Relaxed structures from a DFT study of N on Si's site in SiGe (F-43m)

They can include metastable forms and reference structures, such as a clean host or a free molecule. Learned potentials proposed many of the starting structures, and made any amorphous part.

A periodic cell (Ge108NSi107, net moment 1 μB), relaxed in HSE06:
216
Lattice="-0.0001 0 -16.6403 16.6402 0 0.0001 0 -16.6402 0" pbc="T T T"
Ge 5.573 -16.617 -16.617
Ge 8.333 -13.858 -16.635
Ge 2.797 -13.84 -16.617
Ge 0.007 -11.09 -16.638
Ge 5.555 -11.08 -16.635
Ge 8.323 -2.766 -16.638
Si 1.43 -15.268 -15.268
Si 12.502 -15.26 -15.261
Si 9.722 -12.475 -15.251
Si 15.267 -12.49 -15.259
Si 1.391 -9.699 -15.252
Si 6.939 -9.692 -15.251
Si 12.49 -9.704 -15.255
Si 4.153 -6.912 -15.261
Si 9.709 -6.924 -15.255
Si 15.26 -6.921 -15.257
Si 12.493 -4.153 -15.257
Si 1.371 -4.057 -15.339
Si 6.923 -4.146 -15.259
Si 9.714 -1.382 -15.252
Si 15.356 -1.403 -15.339
Si 4.145 -1.343 -15.268
Si 6.957 -15.236 -15.236
Si 4.177 -12.456 -15.236
Ge 8.333 -16.635 -13.859
Ge 0.013 -13.886 -13.886
Ge 5.558 -13.855 -13.855
Ge 11.111 -13.869 -13.869
Ge 2.778 -11.08 -13.859
Ge 8.328 -11.086 -13.866
Ge 13.876 -11.098 -13.873
Ge 0.003 -8.31 -13.871
Ge 5.544 -8.302 -13.869
Ge 11.096 -8.318 -13.871
Ge 2.766 -5.479 -13.928
Ge 8.315 -5.537 -13.873
Ge 13.871 -5.543 -13.867
Ge 0.003 -2.77 -13.86
Ge 5.527 -2.761 -13.886
Ge 11.104 -2.77 -13.871
Ge 13.934 -0.007 -13.927
Ge 2.797 -16.617 -13.84
Si 9.722 -15.25 -12.475
Si 15.267 -15.258 -12.49
Si 4.177 -15.236 -12.456
Si 1.396 -12.49 -12.49
Si 6.943 -12.47 -12.47
Si 12.49 -12.479 -12.479
Si 4.163 -9.692 -12.475
Si 9.712 -9.701 -12.478
Si 15.261 -9.707 -12.485
Si 1.39 -6.894 -12.513
Si 6.934 -6.924 -12.479
Si 12.482 -6.931 -12.483
Si 9.707 -4.152 -12.485
Si 15.256 -4.158 -12.477
Si 4.155 -4.146 -12.49
Si 1.395 -1.378 -12.48
Si 6.923 -1.377 -12.49
Si 12.519 -1.383 -12.512
Ge 0.007 -16.638 -11.091
Ge 5.555 -16.635 -11.08
Ge 2.778 -13.858 -11.08
Ge 8.328 -13.866 -11.086
Ge 13.876 -13.873 -11.098
Ge 0.006 -11.101 -11.102
Ge 5.548 -11.086 -11.086
Ge 11.098 -11.093 -11.093
Ge 2.77 -8.297 -11.104
Ge 8.32 -8.315 -11.093
Ge 13.869 -8.322 -11.098
Ge 0.004 -5.541 -11.094
Ge 5.541 -5.537 -11.098
Ge 11.091 -5.544 -11.099
Ge 2.775 -2.766 -11.091
Ge 8.312 -2.768 -11.102
Ge 13.872 -2.769 -11.094
Ge 11.117 -0.003 -11.104
Si 1.391 -15.252 -9.699
Si 6.939 -15.25 -9.692
Si 12.49 -15.255 -9.704
Si 4.163 -12.475 -9.692
Si 9.712 -12.478 -9.701
Si 15.261 -12.485 -9.707
Si 1.391 -9.711 -9.711
Si 6.936 -9.701 -9.702
Si 12.484 -9.706 -9.706
Si 4.158 -6.924 -9.704
Si 9.707 -6.93 -9.706
Si 15.257 -6.935 -9.712
Si 1.389 -4.155 -9.704
Si 6.928 -4.152 -9.707
Si 12.478 -4.157 -9.712
Si 4.161 -1.382 -9.699
Si 9.702 -1.382 -9.711
Si 15.259 -1.384 -9.704
Ge 0.003 -13.871 -8.31
Ge 5.544 -13.869 -8.303
Ge 11.096 -13.871 -8.318
Ge 2.77 -11.104 -8.297
Ge 8.321 -11.093 -8.316
Ge 13.869 -11.098 -8.322
Ge 0.001 -8.325 -8.325
Ge 5.543 -8.318 -8.318
Ge 11.093 -8.32 -8.32
Ge 2.772 -5.54 -8.313
Ge 8.315 -5.544 -8.322
Ge 13.865 -5.548 -8.328
Ge 0.002 -2.771 -8.314
Ge 5.543 -2.77 -8.31
Ge 11.089 -2.772 -8.325
Ge 2.772 -0.001 -8.309
Ge 8.309 -0.003 -8.297
Ge 13.873 -0.001 -8.313
Si 4.153 -15.26 -6.912
Si 9.709 -15.255 -6.924
Si 15.26 -15.257 -6.921
Si 1.39 -12.512 -6.894
Si 6.934 -12.479 -6.924
Si 12.482 -12.483 -6.931
Si 4.158 -9.704 -6.924
Si 9.707 -9.706 -6.93
Si 15.257 -9.712 -6.935
Si 1.384 -6.934 -6.934
Si 6.93 -6.931 -6.931
Si 12.48 -6.934 -6.934
Si 4.156 -4.153 -6.921
Si 9.701 -4.157 -6.935
Si 15.25 -4.164 -6.938
Si 1.386 -1.387 -6.92
Si 6.901 -1.383 -6.894
Si 12.479 -1.389 -6.934
Ge 2.766 -13.927 -5.479
Ge 8.315 -13.873 -5.537
Ge 13.871 -13.867 -5.543
Ge 0.004 -11.094 -5.541
Ge 5.541 -11.098 -5.538
Ge 11.091 -11.098 -5.544
Ge 2.772 -8.312 -5.541
Ge 8.315 -8.322 -5.544
Ge 13.865 -8.328 -5.548
Ge 5.547 -5.543 -5.543
Ge 11.086 -5.548 -5.548
Ge 16.63 -5.549 -5.549
Ge 2.761 -2.779 -5.527
Ge 8.319 -2.769 -5.541
Ge 13.865 -2.784 -5.549
Ge 5.486 -0.007 -5.479
Ge 11.101 -0.001 -5.54
Ge 16.634 -0.013 -5.527
Si 12.493 -15.257 -4.153
Si 9.707 -12.485 -4.152
Si 15.256 -12.477 -4.158
Si 1.389 -9.704 -4.155
Si 6.928 -9.707 -4.152
Si 12.478 -9.712 -4.157
Si 4.156 -6.921 -4.153
Si 9.701 -6.935 -4.157
Si 15.25 -6.938 -4.164
Si 1.36 -4.152 -4.152
Si 6.936 -4.158 -4.158
Si 12.475 -4.164 -4.164
Si 9.71 -1.384 -4.155
Si 15.261 -1.414 -4.152
Si 1.371 -15.339 -4.058
Si 6.923 -15.258 -4.146
Si 4.155 -12.49 -4.146
Si 4.075 -1.403 -4.057
Ge 8.323 -16.638 -2.766
Ge 0.003 -13.859 -2.77
Ge 5.527 -13.886 -2.761
Ge 11.104 -13.871 -2.77
Ge 2.776 -11.09 -2.766
Ge 8.312 -11.101 -2.768
Ge 13.873 -11.094 -2.769
Ge 0.002 -8.314 -2.771
Ge 5.543 -8.31 -2.77
Ge 11.089 -8.325 -2.772
Ge 2.761 -5.526 -2.779
Ge 8.319 -5.541 -2.769
Ge 13.865 -5.549 -2.784
Ge 5.554 -2.77 -2.77
Ge 11.099 -2.771 -2.771
Ge 13.887 -0.013 -2.779
Ge 0.034 -2.74 -2.74
Ge 2.645 -0.128 -2.508
Si 9.714 -15.252 -1.382
Si 15.356 -15.339 -1.403
Si 1.396 -12.48 -1.378
Si 6.924 -12.49 -1.377
Si 12.519 -12.512 -1.383
Si 4.161 -9.699 -1.382
Si 9.703 -9.711 -1.382
Si 15.259 -9.704 -1.384
Si 1.386 -6.92 -1.387
Si 6.901 -6.894 -1.383
Si 12.479 -6.934 -1.389
Si 9.71 -4.155 -1.384
Si 15.261 -4.152 -1.414
Si 4.075 -4.057 -1.403
Si 6.934 -1.378 -1.378
Si 12.494 -1.387 -1.387
Si 4.145 -15.268 -1.343
N 1.589 -1.184 -1.184
Ge 2.645 -2.508 -0.128
Ge 0.266 -0.128 -0.128
Ge 13.934 -13.927 -0.007
Ge 11.117 -11.104 -0.003
Ge 2.772 -8.309 -0.001
Ge 8.31 -8.297 -0.003
Ge 13.873 -8.312 -0.001
Ge 5.486 -5.479 -0.007
Ge 11.101 -5.54 -0.001
Ge 16.635 -5.526 -0.013
Ge 13.887 -2.779 -0.013
Ge 11.104 -0.001 -0.001

A periodic cell (Ge108NSi107, charge -1), relaxed in HSE06:
216
Lattice="-0.0001 0 -16.6403 16.6402 0 0.0001 0 -16.6402 0" pbc="T T T"
Si 1.378 -15.319 -15.319
Si 6.927 -15.258 -15.258
Si 12.494 -15.259 -15.259
Si 4.156 -12.486 -15.258
Si 9.708 -12.483 -15.257
Si 15.259 -12.494 -15.259
Si 1.387 -9.707 -15.257
Si 6.93 -9.705 -15.257
Si 12.483 -9.708 -15.257
Si 4.154 -6.92 -15.259
Si 9.705 -6.93 -15.257
Si 15.258 -6.927 -15.258
Si 6.92 -4.154 -15.259
Si 12.486 -4.156 -15.258
Si 1.395 -4.094 -15.319
Si 4.094 -1.395 -15.319
Si 9.707 -1.387 -15.257
Si 15.319 -1.378 -15.319
Ge 0.011 -13.906 -13.906
Ge 5.545 -13.868 -13.868
Ge 11.099 -13.872 -13.873
Ge 2.772 -11.097 -13.87
Ge 8.32 -11.094 -13.87
Ge 13.872 -11.099 -13.873
Ge 0.001 -8.316 -13.87
Ge 5.541 -8.314 -13.873
Ge 11.094 -8.32 -13.87
Ge 2.762 -5.507 -13.906
Ge 8.314 -5.541 -13.873
Ge 13.868 -5.545 -13.868
Ge 0 -2.773 -13.883
Ge 5.507 -2.762 -13.906
Ge 11.097 -2.772 -13.87
Ge 2.773 0 -13.883
Ge 8.316 -0.001 -13.87
Ge 13.906 -0.011 -13.906
Si 4.156 -15.257 -12.486
Si 9.708 -15.257 -12.483
Si 15.259 -15.259 -12.494
Si 1.384 -12.5 -12.5
Si 6.932 -12.481 -12.481
Si 12.483 -12.483 -12.483
Si 4.156 -9.705 -12.483
Si 9.707 -9.707 -12.482
Si 15.257 -9.708 -12.483
Si 1.389 -6.913 -12.5
Si 6.93 -6.93 -12.483
Si 12.481 -6.932 -12.481
Si 4.154 -4.154 -12.494
Si 9.705 -4.156 -12.483
Si 15.258 -4.156 -12.486
Si 1.387 -1.386 -12.492
Si 6.914 -1.389 -12.5
Si 12.5 -1.384 -12.5
Ge 2.772 -13.87 -11.097
Ge 8.32 -13.87 -11.094
Ge 13.873 -13.872 -11.099
Ge 0.005 -11.102 -11.102
Ge 5.544 -11.093 -11.094
Ge 11.095 -11.095 -11.095
Ge 2.769 -8.311 -11.102
Ge 8.319 -8.318 -11.095
Ge 13.87 -8.32 -11.094
Ge 0.001 -5.543 -11.097
Ge 5.541 -5.541 -11.099
Ge 11.094 -5.544 -11.094
Ge 2.771 -2.771 -11.099
Ge 8.311 -2.769 -11.102
Ge 13.87 -2.772 -11.097
Ge 0.002 -0.002 -11.099
Ge 5.543 -0.001 -11.097
Ge 11.102 -0.004 -11.102
Si 1.387 -15.257 -9.707
Si 6.93 -15.257 -9.705
Si 12.483 -15.257 -9.708
Si 4.157 -12.483 -9.705
Si 9.707 -12.482 -9.707
Si 15.257 -12.483 -9.708
Si 1.387 -9.707 -9.707
Si 6.932 -9.707 -9.707
Si 12.482 -9.707 -9.707
Si 4.156 -6.93 -9.708
Si 9.707 -6.932 -9.707
Si 15.257 -6.93 -9.705
Si 1.387 -4.156 -9.707
Si 6.93 -4.156 -9.708
Si 12.483 -4.156 -9.705
Si 4.157 -1.387 -9.707
Si 9.707 -1.387 -9.707
Si 15.257 -1.387 -9.707
Ge 0.001 -13.87 -8.317
Ge 5.541 -13.872 -8.314
Ge 11.094 -13.87 -8.32
Ge 2.769 -11.102 -8.312
Ge 8.319 -11.095 -8.319
Ge 13.87 -11.094 -8.32
Ge 0.005 -8.311 -8.312
Ge 5.544 -8.32 -8.32
Ge 11.095 -8.318 -8.319
Ge 2.772 -5.543 -8.317
Ge 8.32 -5.544 -8.32
Ge 13.873 -5.541 -8.314
Ge 0.002 -2.771 -8.315
Ge 5.543 -2.772 -8.317
Ge 11.102 -2.769 -8.311
Ge 2.771 -0.002 -8.315
Ge 8.312 -0.004 -8.312
Ge 13.87 -0.001 -8.316
Si 4.154 -15.259 -6.92
Si 9.705 -15.257 -6.93
Si 15.258 -15.258 -6.927
Si 1.389 -12.5 -6.914
Si 6.931 -12.483 -6.931
Si 12.481 -12.481 -6.932
Si 4.157 -9.708 -6.93
Si 9.707 -9.707 -6.932
Si 15.257 -9.705 -6.93
Si 1.384 -6.914 -6.914
Si 6.932 -6.932 -6.933
Si 12.483 -6.93 -6.931
Si 4.156 -4.156 -6.927
Si 9.708 -4.156 -6.93
Si 15.259 -4.154 -6.92
Si 1.387 -1.387 -6.922
Si 6.914 -1.384 -6.914
Si 12.5 -1.389 -6.914
Ge 2.762 -13.906 -5.508
Ge 8.314 -13.873 -5.541
Ge 13.868 -13.868 -5.545
Ge 0.001 -11.097 -5.543
Ge 5.541 -11.099 -5.541
Ge 11.094 -11.094 -5.544
Ge 2.772 -8.316 -5.543
Ge 8.32 -8.32 -5.544
Ge 13.873 -8.314 -5.541
Ge 0.011 -5.507 -5.508
Ge 5.545 -5.545 -5.546
Ge 11.099 -5.541 -5.541
Ge 2.773 -2.773 -5.531
Ge 8.317 -2.772 -5.543
Ge 13.906 -2.762 -5.507
Ge 0 0 -5.531
Ge 5.508 -0.011 -5.508
Ge 11.097 -0.001 -5.543
Si 6.92 -15.259 -4.154
Si 12.486 -15.258 -4.156
Si 4.154 -12.494 -4.154
Si 9.705 -12.483 -4.157
Si 15.258 -12.486 -4.156
Si 1.387 -9.707 -4.157
Si 6.93 -9.708 -4.157
Si 12.483 -9.705 -4.156
Si 4.156 -6.927 -4.156
Si 9.708 -6.93 -4.157
Si 15.259 -6.92 -4.154
Si 6.927 -4.156 -4.156
Si 12.494 -4.154 -4.154
Si 9.707 -1.387 -4.157
Si 1.396 -15.319 -4.095
Si 1.378 -4.094 -4.095
Si 4.095 -1.378 -4.095
Si 15.319 -1.395 -4.094
Ge 0 -13.882 -2.773
Ge 5.508 -13.906 -2.762
Ge 11.097 -13.87 -2.772
Ge 2.771 -11.099 -2.771
Ge 8.312 -11.102 -2.769
Ge 13.87 -11.097 -2.772
Ge 0.002 -8.314 -2.771
Ge 5.543 -8.316 -2.772
Ge 11.102 -8.311 -2.769
Ge 2.773 -5.531 -2.774
Ge 8.317 -5.543 -2.772
Ge 13.906 -5.507 -2.762
Ge 5.531 -2.773 -2.774
Ge 11.099 -2.771 -2.771
Ge 8.315 -0.002 -2.771
Ge 13.883 0 -2.773
Ge 0.162 -2.612 -2.612
Ge 2.612 -0.161 -2.612
Si 4.095 -15.319 -1.396
Si 9.707 -15.257 -1.387
Si 15.319 -15.319 -1.378
Si 1.387 -12.492 -1.387
Si 6.914 -12.5 -1.389
Si 12.5 -12.5 -1.384
Si 4.157 -9.707 -1.387
Si 9.707 -9.707 -1.387
Si 15.257 -9.707 -1.387
Si 1.387 -6.921 -1.387
Si 6.914 -6.913 -1.384
Si 12.5 -6.914 -1.389
Si 9.707 -4.157 -1.387
Si 4.094 -4.094 -1.378
Si 15.319 -4.094 -1.395
N 1.387 -1.387 -1.386
Si 6.922 -1.387 -1.387
Si 12.492 -1.387 -1.387
Ge 2.612 -2.612 -0.161
Ge 0.162 -0.162 -0.161
Ge 2.773 -13.882 0
Ge 8.317 -13.87 -0.001
Ge 13.906 -13.906 -0.011
Ge 0.002 -11.099 -0.002
Ge 5.543 -11.097 -0.001
Ge 11.102 -11.102 -0.004
Ge 2.771 -8.315 -0.002
Ge 8.311 -8.311 -0.005
Ge 13.87 -8.316 -0.001
Ge 0 -5.531 0
Ge 5.507 -5.507 -0.011
Ge 11.097 -5.543 -0.001
Ge 8.315 -2.771 -0.002
Ge 13.883 -2.773 0
Ge 5.531 0 0
Ge 11.099 -0.002 -0.002
